Relaxed crystal structures

Li2Ti3Fe2Co2Ge3 (Imm2), relaxed in r2SCAN+rVV10:
{"group": "Imm2", "cell": {"a": 4.079, "b": 12.212, "c": 5.749}, "sites": [["Ge", "2a", 0, 0, 0], ["Ge", "4d", 0, 0.3335, 0.0111], ["Ti", "2a", 0, 0, 0.5087], ["Ti", "4d", 0, 0.3358, 0.5078], ["Fe", "2b", 0, 0.5, 0.2592], ["Co", "4d", 0, 0.1624, 0.257], ["Fe", "2b", 0, 0.5, 0.7549], ["Li", "4d", 0, 0.1681, 0.7571]]}

MgGe3Se6 (R3), relaxed in r2SCAN+rVV10:
{"group": "R3", "cell": {"a": 6.458, "c": 19.802}, "sites": [["Ge", "3a", 0, 0, 0.0612], ["Ge", "3a", 0, 0, 0.9416], ["Ge", "3a", 0, 0, 0.3334], ["Mg", "3a", 0, 0, 0.6663], ["Se", "9b", 0.0164, 0.3656, 0.0859], ["Se", "9b", 0.0195, 0.6547, 0.9145]]}

Sc2Ge5Te9 (P31m), relaxed in r2SCAN+rVV10:
{"group": "P31m", "cell": {"a": 7.047, "c": 11.191}, "sites": [["Sc", "2b", "1/3", "2/3", 0], ["Ge", "1a", 0, 0, 0.1049], ["Ge", "1a", 0, 0, 0.8905], ["Te", "3c", 0.3532, 0, 0.1697], ["Te", "3c", 0.6445, 0, 0.8334], ["Ge", "3c", 0.6674, 0, 0.3958], ["Te", "1a", 0, 0, 0.5283], ["Te", "2b", "1/3", "2/3", 0.5249]]}

Li3Ti3V2Co5Ge5 (Imm2), relaxed in r2SCAN+rVV10:
{"group": "Imm2", "cell": {"a": 3.998, "b": 19.873, "c": 5.678}, "sites": [["Ge", "2a", 0, 0, 0], ["Ge", "4d", 0, 0.1985, 0.0063], ["Ge", "4d", 0, 0.4013, 0.0091], ["Ti", "2a", 0, 0, 0.5236], ["Ti", "4d", 0, 0.1948, 0.5198], ["V", "4d", 0, 0.4002, 0.4878], ["Co", "2b", 0, 0.5, 0.2641], ["Co", "4d", 0, 0.0988, 0.2464], ["Co", "4d", 0, 0.3015, 0.2632], ["Li", "2b", 0, 0.5, 0.7483], ["Li", "4d", 0, 0.3011, 0.7545]]}

Li3MgV4Co5Ge5 (Imm2), relaxed in r2SCAN+rVV10:
{"group": "Imm2", "cell": {"a": 3.986, "b": 19.832, "c": 5.628}, "sites": [["Ge", "2a", 0, 0, 0], ["Ge", "4d", 0, 0.2041, -0.0172], ["Ge", "4d", 0, 0.3962, -0.0123], ["Mg", "2a", 0, 0, 0.4972], ["V", "4d", 0, 0.2034, 0.4752], ["V", "4d", 0, 0.3958, 0.5008], ["Co", "2b", 0, 0.5, 0.2795], ["Co", "4d", 0, 0.1078, 0.2307], ["Co", "4d", 0, 0.2994, 0.2354], ["Li", "2b", 0, 0.5, 0.7488], ["Li", "4d", 0, 0.1006, 0.7407]]}

Li3Ti2V3FeCo4Ge5 (Imm2), relaxed in r2SCAN+rVV10:
{"group": "Imm2", "cell": {"a": 3.981, "b": 19.856, "c": 5.639}, "sites": [["Ge", "2a", 0, 0, 0], ["Ge", "4d", 0, 0.2027, -0.0054], ["Ge", "4d", 0, 0.397, -0.0015], ["V", "2a", 0, 0, 0.5062], ["V", "4d", 0, 0.2035, 0.4854], ["Ti", "4d", 0, 0.3949, 0.5113], ["Fe", "2b", 0, 0.5, 0.2418], ["Co", "4d", 0, 0.1019, 0.2591], ["Co", "4d", 0, 0.2975, 0.241], ["Li", "2b", 0, 0.5, 0.7551], ["Li", "4d", 0, 0.1018, 0.7454]]}

Li3ScTiV3Co5Ge5 (Cm), relaxed in r2SCAN+rVV10:
{"group": "Im", "cell": {"a": 5.697, "b": 4.009, "c": 19.915, "beta": 89.5}, "sites": [["Ge", "2a", 0, 0, 0.997], ["Ge", "2a", -0.0072, 0, 0.2031], ["Ge", "2a", -0.0108, 0, 0.3986], ["Ge", "2a", 0.0069, 0, 0.5992], ["Ge", "2a", -0.0026, 0, 0.8015], ["V", "2a", 0.4803, 0, 1.0007], ["V", "2a", 0.5069, 0, 0.2043], ["Ti", "2a", 0.5137, 0, 0.3999], ["Sc", "2a", 0.5204, 0, 0.5933], ["V", "2a", 0.4757, 0, 0.8004], ["Co", "2a", 0.2804, 0, 0.1043], ["Co", "2a", 0.2412, 0, 0.2989], ["Co", "2a", 0.2307, 0, 0.4954], ["Co", "2a", 0.2398, 0, 0.7047], ["Co", "2a", 0.2544, 0, 0.8988], ["Li", "2a", 0.7463, 0, 0.0999], ["Li", "2a", 0.7503, 0, 0.7019], ["Li", "2a", 0.7361, 0, 0.8997]]}

Li3ScTiV3Co5Ge5 (P1), relaxed in r2SCAN+rVV10:
{"group": "P1", "cell": {"a": 6.941, "b": 6.925, "c": 6.941, "alpha": 99.16, "beta": 100.08, "gamma": 131.72}, "sites": [["Ge", "1a", 0, 0, 0], ["Ge", "1a", 0.1976, 0.4127, 0.6062], ["Ge", "1a", 0.4064, 0.8143, 0.2084], ["Ge", "1a", 0.595, 0.1995, 0.797], ["Ge", "1a", 0.804, 0.6001, 0.3992], ["Sc", "1a", 0.4961, 0.4837, 0.0075], ["Ti", "1a", 0.6788, 0.8965, 0.599], ["V", "1a", 0.9004, 0.3184, 0.21], ["V", "1a", 0.1233, 0.7296, 0.8043], ["V", "1a", 0.3018, 0.0935, 0.3921], ["Co", "1a", 0.3306, 0.438, 0.3107], ["Co", "1a", 0.5553, 0.8741, 0.9112], ["Co", "1a", 0.7529, 0.264, 0.5038], ["Co", "1a", 0.9719, 0.6616, 0.101], ["Co", "1a", 0.1391, 0.0367, 0.6842], ["Li", "1a", 0.86, 0.9656, 0.3062], ["Li", "1a", 0.0474, 0.3607, 0.9067], ["Li", "1a", 0.6493, 0.5479, 0.6942]]}

Li3ScTiV3Co5Ge5 (Cm), relaxed in optB86b-vdW:
{"group": "Im", "cell": {"a": 5.701, "b": 4.033, "c": 20.004, "beta": 90.31}, "sites": [["Ge", "2a", 0, 0, 0.997], ["Ge", "2a", -0.0092, 0, 0.203], ["Ge", "2a", -0.0078, 0, 0.3934], ["Ge", "2a", 0.0065, 0, 0.6009], ["Ge", "2a", -0.0117, 0, 0.7957], ["V", "2a", 0.5028, 0, 0.998], ["V", "2a", 0.4845, 0, 0.2012], ["Ti", "2a", 0.5075, 0, 0.3922], ["Sc", "2a", 0.5201, 0, 0.6057], ["V", "2a", 0.4813, 0, 0.7948], ["Co", "2a", 0.2793, 0, 0.0971], ["Co", "2a", 0.2393, 0, 0.2967], ["Co", "2a", 0.2377, 0, 0.4945], ["Co", "2a", 0.2344, 0, 0.7034], ["Co", "2a", 0.2552, 0, 0.8967], ["Li", "2a", 0.7471, 0, 0.0999], ["Li", "2a", 0.7555, 0, 0.4974], ["Li", "2a", 0.7405, 0, 0.8962]]}

Li3ScTiV3Co5Ge5 (Imm2), relaxed in r2SCAN+rVV10:
{"group": "Imm2", "cell": {"a": 3.988, "b": 3.993, "c": 28.559}, "sites": [["Ge", "2a", 0, 0, 0], ["Ge", "2a", 0, 0, 0.2005], ["Ge", "2a", 0, 0, 0.3951], ["Ge", "2a", 0, 0, 0.6039], ["Ge", "2a", 0, 0, 0.8013], ["V", "2a", 0, 0, 0.1057], ["V", "2a", 0, 0, 0.3023], ["Sc", "2a", 0, 0, 0.4998], ["Ti", "2a", 0, 0, 0.6976], ["V", "2a", 0, 0, 0.8947], ["Co", "2b", 0, 0.5, 0.0566], ["Co", "2b", 0, 0.5, 0.2536], ["Co", "2b", 0, 0.5, 0.4418], ["Co", "2b", 0, 0.5, 0.6511], ["Co", "2b", 0, 0.5, 0.8478], ["Li", "2b", 0, 0.5, 0.5547], ["Li", "2b", 0, 0.5, 0.7511], ["Li", "2b", 0, 0.5, 0.9455]]}

Li3ScTiV3Co5Ge5 (Imm2), relaxed in r2SCAN+rVV10:
{"group": "Imm2", "cell": {"a": 3.967, "b": 3.982, "c": 30.873}, "sites": [["Ge", "2a", 0, 0, 0], ["Ge", "2a", 0, 0, 0.2226], ["Ge", "2a", 0, 0, 0.403], ["Ge", "2a", 0, 0, 0.6263], ["Ge", "2a", 0, 0, 0.8158], ["V", "2a", 0, 0, 0.1373], ["V", "2a", 0, 0, 0.3167], ["Sc", "2a", 0, 0, 0.5025], ["Ti", "2a", 0, 0, 0.7168], ["V", "2a", 0, 0, 0.9023], ["Li", "2b", 0, 0.5, 0.0717], ["Co", "2b", 0, 0.5, 0.271], ["Co", "2b", 0, 0.5, 0.4462], ["Co", "2b", 0, 0.5, 0.6754], ["Co", "2b", 0, 0.5, 0.8596], ["Li", "2b", 0, 0.5, 0.5737], ["Co", "2b", 0, 0.5, 0.7693], ["Li", "2b", 0, 0.5, 0.9495]]}

Li3ScTiV3Co5Ge5 (Cm), relaxed in r2SCAN+rVV10:
{"group": "Cm", "cell": {"a": 20.839, "b": 4.008, "c": 5.655, "beta": 105.45}, "sites": [["Li", "2a", 0, 0, 0], ["Li", "2a", 0.2028, 0, 0.1853], ["Li", "2a", 0.5994, 0, 0.5882], ["Sc", "2a", 0.8952, 0, 0.6361], ["Ti", "2a", 0.7057, 0, 0.4579], ["V", "2a", 0.1005, 0, 0.8413], ["V", "2a", 0.3052, 0, 0.0434], ["V", "2a", 0.4952, 0, 0.2533], ["Co", "2a", 0.0063, 0, 0.4934], ["Co", "2a", 0.1981, 0, 0.6987], ["Co", "2a", 0.4032, 0, 0.93], ["Co", "2a", 0.5989, 0, 0.0842], ["Co", "2a", 0.796, 0, 0.2731], ["Ge", "2a", 0.1021, 0, 0.3377], ["Ge", "2a", 0.3003, 0, 0.55], ["Ge", "2a", 0.4985, 0, 0.7423], ["Ge", "2a", 0.7017, 0, 0.9381], ["Ge", "2a", 0.8984, 0, 0.1514]]}
